Relaxed structures: Ti3TaC2N2

Films of Ti3TaC2N2 with (11-20) faces were cut to different thicknesses. Each has the bulk's composition, and bare surfaces. Indices refer to the conventional cell of the ordered crystal (R-3m). The in-plane lattice was held at the bulk's, and all atoms relaxed.

The (11-20) surface of Ti3TaC2N2 (R-3m), 4.6 Å film, relaxed in r2SCAN:
24
Lattice="10.1205 0.0008 0 -0.9235 5.2127 0 0 0 16.0371" pbc="T T F"
C 6.027 1.963 6.429
C 3.17 3.25 6.429
Ta 5.06 0 6.593
N 8.8 0.691 6.573
N 0.397 4.522 6.573
Ti 2.258 1.211 6.656
Ti -0.462 2.606 6.696
Ti 6.939 4.002 6.656
Ti 0 0 8.019
C 3.665 0.611 8.019
Ti 7.389 1.351 8.019
N 0.923 1.92 8.019
Ta 4.599 2.607 8.019
N 8.274 3.294 8.019
Ti 1.808 3.863 8.019
C 5.532 4.602 8.019
Ti -0.462 2.606 9.341
Ta 5.06 0 9.444
Ti 2.258 1.211 9.381
Ti 6.939 4.002 9.381
N 8.8 0.691 9.464
N 0.397 4.522 9.464
C 6.027 1.963 9.608
C 3.17 3.25 9.608

The (11-20) surface of Ti3TaC2N2 (R-3m), 4.6 Å film, relaxed in PBEsol:
24
Lattice="10.0486 -0.0009 0 -0.9178 5.1808 0 0 0 16.0371" pbc="T T F"
C 5.979 1.953 6.431
C 3.152 3.227 6.431
Ta 5.024 0 6.592
N 8.726 0.683 6.571
N 0.404 4.496 6.571
Ti 2.229 1.185 6.661
Ti -0.459 2.59 6.697
Ti 6.902 3.995 6.661
Ti 0 0 8.019
C 3.634 0.6 8.019
Ti 7.34 1.353 8.019
N 0.908 1.907 8.019
Ta 4.565 2.59 8.019
N 8.223 3.273 8.019
Ti 1.791 3.827 8.019
C 5.496 4.58 8.019
Ti -0.459 2.59 9.34
Ta 5.024 0 9.446
Ti 2.229 1.185 9.376
Ti 6.902 3.995 9.376
N 8.726 0.683 9.466
N 0.404 4.496 9.466
C 5.979 1.953 9.606
C 3.152 3.227 9.606

The (11-20) surface of Ti3TaC2N2 (R-3m), 6.1 Å film, relaxed in r2SCAN:
32
Lattice="10.1205 0.0008 0 -0.9235 5.2127 0 0 0 17.5557" pbc="T T F"
C 6.05 1.95 6.439
C 3.147 3.263 6.439
Ta 5.06 0 6.61
N 8.813 0.688 6.6
N 0.384 4.526 6.6
Ti 2.238 1.267 6.674
Ti -0.462 2.606 6.714
Ti 6.959 3.946 6.674
Ti 0 0 7.932
Ti 7.379 1.329 7.924
Ta 4.599 2.607 7.904
Ti 1.818 3.884 7.924
C 3.647 0.626 7.964
N 0.9 1.935 7.976
N 8.297 3.278 7.976
C 5.55 4.587 7.964
N 8.759 0.672 9.58
Ti 2.28 1.278 9.631
C 6.012 1.981 9.591
Ti -0.462 2.606 9.624
C 3.185 3.233 9.591
Ti 6.917 3.936 9.631
N 0.438 4.541 9.58
Ta 5.06 0 9.652
Ti 0 0 10.842
Ti 7.42 1.34 10.882
Ta 4.599 2.607 10.946
Ti 1.777 3.873 10.882
N 0.846 1.919 10.956
N 8.351 3.294 10.956
C 3.609 0.657 11.117
C 5.588 4.557 11.117

The (11-20) surface of Ti3TaC2N2 (R-3m), 6.1 Å film, relaxed in PBEsol:
32
Lattice="10.0486 -0.0009 0 -0.9178 5.1808 0 0 0 17.5557" pbc="T T F"
C 6.008 1.939 6.445
C 3.123 3.241 6.445
Ta 5.024 0 6.618
N 8.747 0.679 6.597
N 0.384 4.501 6.597
Ti 2.209 1.239 6.684
Ti -0.459 2.59 6.723
Ti 6.922 3.941 6.684
Ti 7.337 1.327 7.946
Ta 4.565 2.59 7.91
Ti 1.794 3.853 7.946
Ti 0 0 7.963
C 3.62 0.615 7.98
N 0.898 1.919 7.992
N 8.233 3.261 7.992
C 5.511 4.565 7.98
Ta 5.024 0 9.646
N 8.692 0.671 9.564
Ti 2.253 1.262 9.61
C 5.97 1.975 9.575
Ti -0.459 2.59 9.592
C 3.161 3.205 9.575
Ti 6.878 3.918 9.61
N 0.439 4.509 9.564
Ti 0 0 10.832
Ti 7.381 1.351 10.872
Ta 4.565 2.59 10.938
Ti 1.75 3.829 10.872
N 0.842 1.911 10.959
N 8.288 3.269 10.959
C 3.582 0.65 11.111
C 5.549 4.53 11.111

The (11-20) surface of Ti3TaC2N2 (R-3m), 7.6 Å film, relaxed in r2SCAN:
40
Lattice="10.1205 0.0008 0 -0.9235 5.2127 0 0 0 19.0742" pbc="T T F"
C 6.057 1.953 6.433
C 3.14 3.26 6.433
Ta 5.06 0 6.586
N 8.818 0.684 6.625
N 0.379 4.529 6.625
Ti 2.233 1.278 6.671
Ti -0.462 2.606 6.737
Ti 6.965 3.936 6.671
Ti 7.378 1.32 7.94
Ta 4.599 2.607 7.901
Ti 1.819 3.894 7.94
Ti 0 0 7.951
C 3.645 0.63 7.951
N 0.903 1.938 8.009
N 8.295 3.275 8.009
C 5.552 4.584 7.951
Ta 5.06 0 9.537
N 8.774 0.673 9.537
Ti 2.292 1.283 9.537
C 6.016 1.982 9.537
Ti -0.462 2.606 9.537
C 3.181 3.232 9.537
Ti 6.905 3.931 9.537
N 0.423 4.54 9.537
Ti 0 0 11.123
C 3.645 0.63 11.124
Ti 7.378 1.32 11.134
N 0.903 1.938 11.065
N 8.295 3.275 11.065
Ti 1.819 3.894 11.134
C 5.552 4.584 11.124
Ta 4.599 2.607 11.173
Ti -0.462 2.606 12.338
N 8.818 0.684 12.45
Ti 2.233 1.278 12.403
Ti 6.965 3.936 12.403
N 0.379 4.529 12.45
Ta 5.06 0 12.488
C 6.057 1.953 12.641
C 3.14 3.26 12.641

The (11-20) surface of Ti3TaC2N2 (R-3m), 7.6 Å film, relaxed in PBEsol:
40
Lattice="10.0486 -0.0009 0 -0.9178 5.1808 0 0 0 19.0742" pbc="T T F"
C 6.013 1.943 6.444
C 3.118 3.237 6.444
Ta 5.024 0 6.596
N 8.75 0.676 6.629
N 0.381 4.504 6.629
Ti 2.206 1.252 6.688
Ti 6.925 3.928 6.688
Ti -0.459 2.59 6.754
Ta 4.565 2.59 7.917
Ti 0 0 7.974
C 3.616 0.62 7.967
Ti 7.33 1.319 7.96
N 0.897 1.924 8.025
N 8.234 3.255 8.025
Ti 1.801 3.861 7.96
C 5.515 4.559 7.967
Ta 5.024 0 9.537
N 8.702 0.669 9.537
Ti 2.265 1.265 9.537
C 5.972 1.973 9.537
Ti -0.459 2.59 9.537
C 3.159 3.207 9.537
Ti 6.865 3.915 9.537
N 0.429 4.511 9.537
N 0.897 1.924 11.049
N 8.234 3.255 11.049
Ti 0 0 11.1
C 3.616 0.62 11.108
Ti 7.33 1.319 11.115
Ti 1.801 3.861 11.115
C 5.515 4.559 11.108
Ta 4.565 2.59 11.157
Ti -0.459 2.59 12.32
N 8.75 0.676 12.445
Ti 2.206 1.252 12.387
Ti 6.925 3.928 12.387
N 0.381 4.504 12.445
Ta 5.024 0 12.478
C 6.013 1.943 12.63
C 3.118 3.237 12.63
